Relaxed structures from a DFT study of CH2NH adsorbed on Ru(0001)

They can include metastable forms and reference structures, such as a clean host or a free molecule. Learned potentials proposed many of the starting structures, and made any amorphous part.

A slab (CH3NRu64), relaxed in rev-vdW-DF2 with the first 32 atoms held:
69
Lattice="10.8425 0 0 -5.4212 9.3898 0 0 0 22.5" pbc="T T F"
Ru 0 1.565 6
Ru 2.711 1.565 6
Ru 5.421 1.565 6
Ru 8.132 1.565 6
Ru -1.355 3.912 6
Ru 1.355 3.912 6
Ru 4.066 3.912 6
Ru 6.777 3.912 6
Ru -2.711 6.26 6
Ru 0 6.26 6
Ru 2.711 6.26 6
Ru 5.421 6.26 6
Ru -4.066 8.607 6
Ru -1.355 8.607 6
Ru 1.355 8.607 6
Ru 4.066 8.607 6
Ru 1.355 0.783 8.138
Ru 4.066 0.783 8.138
Ru 6.777 0.783 8.138
Ru 9.487 0.783 8.138
Ru 0 3.13 8.138
Ru 2.711 3.13 8.138
Ru 5.421 3.13 8.138
Ru 8.132 3.13 8.138
Ru -1.355 5.477 8.138
Ru 1.355 5.477 8.138
Ru 4.066 5.477 8.138
Ru 6.777 5.477 8.138
Ru -2.711 7.825 8.138
Ru 0 7.825 8.138
Ru 2.711 7.825 8.138
Ru 5.421 7.825 8.138
Ru 0.005 1.557 10.27
Ru 2.716 1.559 10.271
Ru 5.427 1.56 10.269
Ru 8.133 1.564 10.277
Ru -1.357 3.908 10.262
Ru 1.358 3.907 10.259
Ru 4.07 3.91 10.264
Ru 6.783 3.91 10.268
Ru -2.704 6.246 10.273
Ru 0.011 6.253 10.256
Ru 2.717 6.26 10.258
Ru 5.429 6.258 10.271
Ru -4.07 8.61 10.271
Ru -1.34 8.609 10.274
Ru 1.359 8.611 10.262
Ru 4.075 8.607 10.27
Ru 1.353 0.792 12.333
Ru 4.063 0.796 12.336
Ru 6.769 0.772 12.334
Ru 9.481 0.785 12.336
Ru -0.002 3.096 12.323
Ru 2.72 3.124 12.327
Ru 5.419 3.131 12.335
Ru 8.137 3.141 12.334
Ru 4.075 5.471 12.326
Ru 6.763 5.473 12.336
Ru -2.75 7.847 12.31
Ru 2.738 7.843 12.323
Ru 5.411 7.822 12.333
Ru -1.363 5.512 12.388
Ru 1.388 5.457 12.378
Ru -0.033 7.812 12.389
N -0.521 6.558 13.997
C 0.692 5.85 14.358
H -1.113 6.902 14.762
H 0.496 4.911 14.903
H 1.41 6.477 14.911

A slab (CH3NRu64), relaxed in rev-vdW-DF2 with the first 32 atoms held:
69
Lattice="10.8425 0 0 -5.4212 9.3898 0 0 0 22.5" pbc="T T F"
Ru 0 1.565 6
Ru 2.711 1.565 6
Ru 5.421 1.565 6
Ru 8.132 1.565 6
Ru -1.355 3.912 6
Ru 1.355 3.912 6
Ru 4.066 3.912 6
Ru 6.777 3.912 6
Ru -2.711 6.26 6
Ru 0 6.26 6
Ru 2.711 6.26 6
Ru 5.421 6.26 6
Ru -4.066 8.607 6
Ru -1.355 8.607 6
Ru 1.355 8.607 6
Ru 4.066 8.607 6
Ru 1.355 0.783 8.138
Ru 4.066 0.783 8.138
Ru 6.777 0.783 8.138
Ru 9.487 0.783 8.138
Ru 0 3.13 8.138
Ru 2.711 3.13 8.138
Ru 5.421 3.13 8.138
Ru 8.132 3.13 8.138
Ru -1.355 5.477 8.138
Ru 1.355 5.477 8.138
Ru 4.066 5.477 8.138
Ru 6.777 5.477 8.138
Ru -2.711 7.825 8.138
Ru 0 7.825 8.138
Ru 2.711 7.825 8.138
Ru 5.421 7.825 8.138
Ru 0.008 1.558 10.273
Ru 2.712 1.557 10.262
Ru 5.429 1.553 10.262
Ru 8.135 1.556 10.265
Ru -1.349 3.906 10.272
Ru 1.366 3.907 10.272
Ru 4.068 3.914 10.265
Ru 6.787 3.911 10.268
Ru -2.704 6.256 10.271
Ru 0.009 6.25 10.272
Ru 2.722 6.255 10.274
Ru 5.43 6.256 10.263
Ru -4.06 8.603 10.264
Ru -1.353 8.608 10.268
Ru 1.365 8.607 10.256
Ru 4.07 8.606 10.265
Ru 1.358 0.777 12.329
Ru 9.495 0.774 12.328
Ru 0.015 3.124 12.33
Ru 2.693 3.137 12.325
Ru 8.168 3.147 12.322
Ru -1.352 5.472 12.326
Ru 1.371 5.464 12.332
Ru 4.063 5.491 12.328
Ru 6.789 5.499 12.327
Ru -2.721 7.813 12.328
Ru 0.005 7.774 12.306
Ru 2.721 7.822 12.327
Ru 5.421 7.824 12.332
Ru 4.058 0.752 12.384
Ru 6.755 0.8 12.446
Ru 5.442 3.169 12.365
N 5.308 0.766 14.053
C 6.033 1.957 14.168
H 5.36 2.919 14.237
H 5.445 0.056 14.778
H 6.778 2.036 14.971
